Relaxed structures from a DFT study of these cases:
- As in place of one Ti atom 0.2 Å below the TiN(100) surface
- As in place of one Ti atom 2.2 Å below the TiN(100) surface
- As in place of one Ti atom 4.2 Å below the TiN(100) surface

They can include metastable forms, forms that only their symmetry keeps from distorting, and reference structures, such as a clean host or a free molecule. Many lattices were held, and may come from another functional. Learned potentials proposed many of the starting structures, and made any amorphous part.

A slab (1 As, 48 N and 47 Ti atoms), relaxed in rev-vdW-DF2 with the first 32 atoms held:
96
Lattice="8.4645 0 0 0 8.4645 0 0 0 24.1" pbc="T T F"
N 0 0 5.5
Ti 2.116 0 5.5
N 4.232 0 5.5
Ti 6.348 0 5.5
Ti 0 2.116 5.5
N 2.116 2.116 5.5
Ti 4.232 2.116 5.5
N 6.348 2.116 5.5
N 0 4.232 5.5
Ti 2.116 4.232 5.5
N 4.232 4.232 5.5
Ti 6.348 4.232 5.5
Ti 0 6.348 5.5
N 2.116 6.348 5.5
Ti 4.232 6.348 5.5
N 6.348 6.348 5.5
Ti 0 0 7.616
N 2.116 0 7.616
Ti 4.232 0 7.616
N 6.348 0 7.616
N 0 2.116 7.616
Ti 2.116 2.116 7.616
N 4.232 2.116 7.616
Ti 6.348 2.116 7.616
Ti 0 4.232 7.616
N 2.116 4.232 7.616
Ti 4.232 4.232 7.616
N 6.348 4.232 7.616
N 0 6.348 7.616
Ti 2.116 6.348 7.616
N 4.232 6.348 7.616
Ti 6.348 6.348 7.616
Ti 6.347 0.003 9.724
Ti -0.001 2.114 9.724
N 2.118 2.115 9.741
Ti 4.235 2.114 9.723
N 6.348 2.118 9.739
N 0 4.232 9.735
Ti 2.118 4.233 9.724
N 4.233 4.233 9.741
Ti 6.349 4.231 9.727
Ti 0.001 6.348 9.727
N 2.114 6.348 9.739
N 6.347 6.35 9.705
Ti 4.229 6.35 9.724
Ti 2.118 8.462 9.723
N 4.234 8.463 9.741
N 8.464 8.464 9.741
N 6.349 0 11.826
N -0.001 2.113 11.811
N 4.237 2.115 11.817
N 2.119 4.233 11.812
N 6.353 4.237 11.828
N 4.233 6.348 11.826
Ti 6.357 6.339 11.794
N 8.46 6.344 11.828
N 2.117 8.46 11.817
Ti 0 0.004 11.871
Ti 2.122 2.11 11.877
Ti 6.346 2.125 11.87
Ti 0.006 4.227 11.862
Ti 4.228 4.232 11.871
Ti 2.107 6.351 11.87
Ti 4.234 8.463 11.874
Ti 0 2.114 13.905
Ti 4.242 2.124 13.923
Ti 2.118 4.232 13.905
Ti 4.32 6.346 13.948
N 6.348 6.349 13.913
Ti 6.351 8.377 13.948
Ti 2.108 8.454 13.923
N 2.125 2.107 13.968
N 6.35 2.127 13.973
N 0.01 4.222 13.968
N 4.242 4.241 13.971
Ti 6.364 4.322 13.95
N 2.105 6.346 13.973
Ti 8.375 6.333 13.95
N 4.238 8.459 13.976
N 8.456 8.455 13.971
Ti 8.409 0.046 15.939
Ti 2.164 2.069 15.936
Ti 6.314 2.119 15.937
Ti 4.186 4.288 15.939
Ti 2.113 6.383 15.937
Ti 4.278 8.418 15.944
N 6.353 0.129 16.042
Ti 0.123 4.11 15.97
N 4.104 6.344 16.042
N 0.014 2.087 16.114
N 4.26 2.117 16.11
N 2.146 4.218 16.114
N 6.354 4.258 16.093
N 8.438 6.342 16.093
N 2.115 8.437 16.11
As 7.098 5.598 17.304

A slab (1 As, 48 N and 47 Ti atoms), relaxed in rev-vdW-DF2 with the first 32 atoms held:
96
Lattice="8.4645 0 0 0 8.4645 0 0 0 24.1" pbc="T T F"
N 0 0 5.5
Ti 2.116 0 5.5
N 4.232 0 5.5
Ti 6.348 0 5.5
Ti 0 2.116 5.5
N 2.116 2.116 5.5
Ti 4.232 2.116 5.5
N 6.348 2.116 5.5
N 0 4.232 5.5
Ti 2.116 4.232 5.5
N 4.232 4.232 5.5
Ti 6.348 4.232 5.5
Ti 0 6.348 5.5
N 2.116 6.348 5.5
Ti 4.232 6.348 5.5
N 6.348 6.348 5.5
Ti 0 0 7.616
N 2.116 0 7.616
Ti 4.232 0 7.616
N 6.348 0 7.616
N 0 2.116 7.616
Ti 2.116 2.116 7.616
N 4.232 2.116 7.616
Ti 6.348 2.116 7.616
Ti 0 4.232 7.616
N 2.116 4.232 7.616
Ti 4.232 4.232 7.616
N 6.348 4.232 7.616
N 0 6.348 7.616
Ti 2.116 6.348 7.616
N 4.232 6.348 7.616
Ti 6.348 6.348 7.616
N 0 0 9.739
Ti 2.118 0.002 9.72
N 4.232 0.001 9.734
Ti 6.346 0.002 9.72
Ti 0 2.116 9.728
N 2.117 2.116 9.733
Ti 4.232 2.116 9.691
N 6.347 2.116 9.733
N 0 4.232 9.739
Ti 2.118 4.23 9.721
N 4.232 4.231 9.734
Ti 6.346 4.23 9.721
Ti 0 6.348 9.725
N 2.116 6.348 9.739
Ti 4.232 6.348 9.728
N 6.348 6.348 9.739
N 0 2.116 11.823
Ti 2.09 2.116 11.836
N 4.232 2.116 11.798
Ti 6.374 2.116 11.836
N 2.114 4.234 11.821
N 6.35 4.234 11.821
Ti 4.232 4.257 11.836
N 0 6.348 11.814
N 4.232 6.348 11.823
Ti 4.232 8.439 11.836
N 2.114 8.462 11.821
N 6.35 8.462 11.821
Ti 0 0.009 11.866
Ti 0 4.223 11.866
Ti 2.126 6.348 11.866
Ti 6.339 6.348 11.866
Ti 0 2.116 13.926
Ti 2.085 4.263 13.924
Ti 6.379 4.263 13.924
Ti 0 6.348 13.913
Ti 4.232 6.348 13.926
Ti 2.085 8.434 13.924
Ti 6.379 8.434 13.924
N 0 0.002 13.972
N 4.232 0.01 13.991
N 2.126 2.116 13.991
As 4.232 2.115 14.041
N 6.338 2.116 13.991
N 0 4.23 13.972
N 4.232 4.222 13.991
N 2.118 6.348 13.972
N 6.346 6.348 13.972
Ti 2.043 2.116 15.978
Ti 6.421 2.116 15.978
Ti 0 4.246 15.955
Ti 4.232 4.305 15.978
Ti 2.102 6.348 15.955
Ti 6.362 6.348 15.955
Ti 4.232 8.391 15.978
Ti 0 8.45 15.955
N 2.117 0.001 16.138
N 6.347 0.001 16.138
N 0 2.116 16.145
N 4.232 2.116 16.079
N 2.117 4.231 16.138
N 6.347 4.231 16.138
N 0 6.348 16.13
N 4.232 6.348 16.145

A slab (1 As, 48 N and 47 Ti atoms), relaxed in rev-vdW-DF2 with the first 32 atoms held:
96
Lattice="8.4645 0 0 0 8.4645 0 0 0 24.1" pbc="T T F"
N 0 0 5.5
Ti 2.116 0 5.5
N 4.232 0 5.5
Ti 6.348 0 5.5
Ti 0 2.116 5.5
N 2.116 2.116 5.5
Ti 4.232 2.116 5.5
N 6.348 2.116 5.5
N 0 4.232 5.5
Ti 2.116 4.232 5.5
N 4.232 4.232 5.5
Ti 6.348 4.232 5.5
Ti 0 6.348 5.5
N 2.116 6.348 5.5
Ti 4.232 6.348 5.5
N 6.348 6.348 5.5
Ti 0 0 7.616
N 2.116 0 7.616
Ti 4.232 0 7.616
N 6.348 0 7.616
N 0 2.116 7.616
Ti 2.116 2.116 7.616
N 4.232 2.116 7.616
Ti 6.348 2.116 7.616
Ti 0 4.232 7.616
N 2.116 4.232 7.616
Ti 4.232 4.232 7.616
N 6.348 4.232 7.616
N 0 6.348 7.616
Ti 2.116 6.348 7.616
N 4.232 6.348 7.616
Ti 6.348 6.348 7.616
N 4.234 0.002 9.742
N 8.463 0.002 9.742
Ti 2.116 0.055 9.698
Ti 0.002 2.116 9.722
Ti 4.23 2.116 9.722
N 6.348 2.116 9.742
Ti 2.116 4.177 9.698
N 4.234 4.23 9.742
Ti 6.348 4.235 9.722
N 8.463 4.23 9.742
Ti 4.288 6.348 9.698
Ti 8.409 6.348 9.698
Ti 6.348 8.462 9.722
N 2.116 2.116 9.75
N 2.116 6.348 9.752
N 6.348 6.348 9.75
N 0.004 2.116 11.827
N 4.228 2.116 11.827
N 2.116 4.248 11.829
N 6.348 4.236 11.827
N 0.016 6.348 11.829
As 2.116 6.349 11.781
N 4.216 6.348 11.829
N 2.116 8.448 11.829
N 6.348 8.461 11.827
Ti 4.263 0.03 11.877
Ti 8.434 0.03 11.877
Ti 2.116 2.116 11.892
Ti 6.348 2.116 11.877
Ti 4.263 4.202 11.877
Ti 8.434 4.202 11.877
Ti 6.348 6.349 11.892
Ti 0.026 2.116 13.933
Ti 4.206 2.116 13.933
Ti 6.348 4.259 13.933
Ti 6.348 8.438 13.933
Ti 2.116 0.043 13.966
N 4.235 0.003 13.989
N 8.462 0.003 13.989
N 2.116 2.116 13.973
N 6.348 2.116 13.988
Ti 2.116 4.189 13.966
N 4.235 4.23 13.989
N 8.462 4.23 13.989
N 2.116 6.348 14.029
Ti 4.275 6.348 13.966
N 6.348 6.348 13.973
Ti 8.422 6.348 13.966
Ti 0 0.001 15.967
Ti 4.233 0.001 15.967
Ti 2.116 2.116 15.965
Ti 6.348 2.116 15.955
Ti -0.001 4.232 15.967
Ti 4.233 4.232 15.967
Ti 2.116 6.348 16.016
Ti 6.348 6.349 15.965
N 6.348 0.004 16.132
N 4.236 2.116 16.132
N 8.461 2.116 16.132
N 2.116 4.242 16.143
N 6.348 4.229 16.132
N 0.009 6.348 16.143
N 4.223 6.348 16.143
N 2.116 8.455 16.143
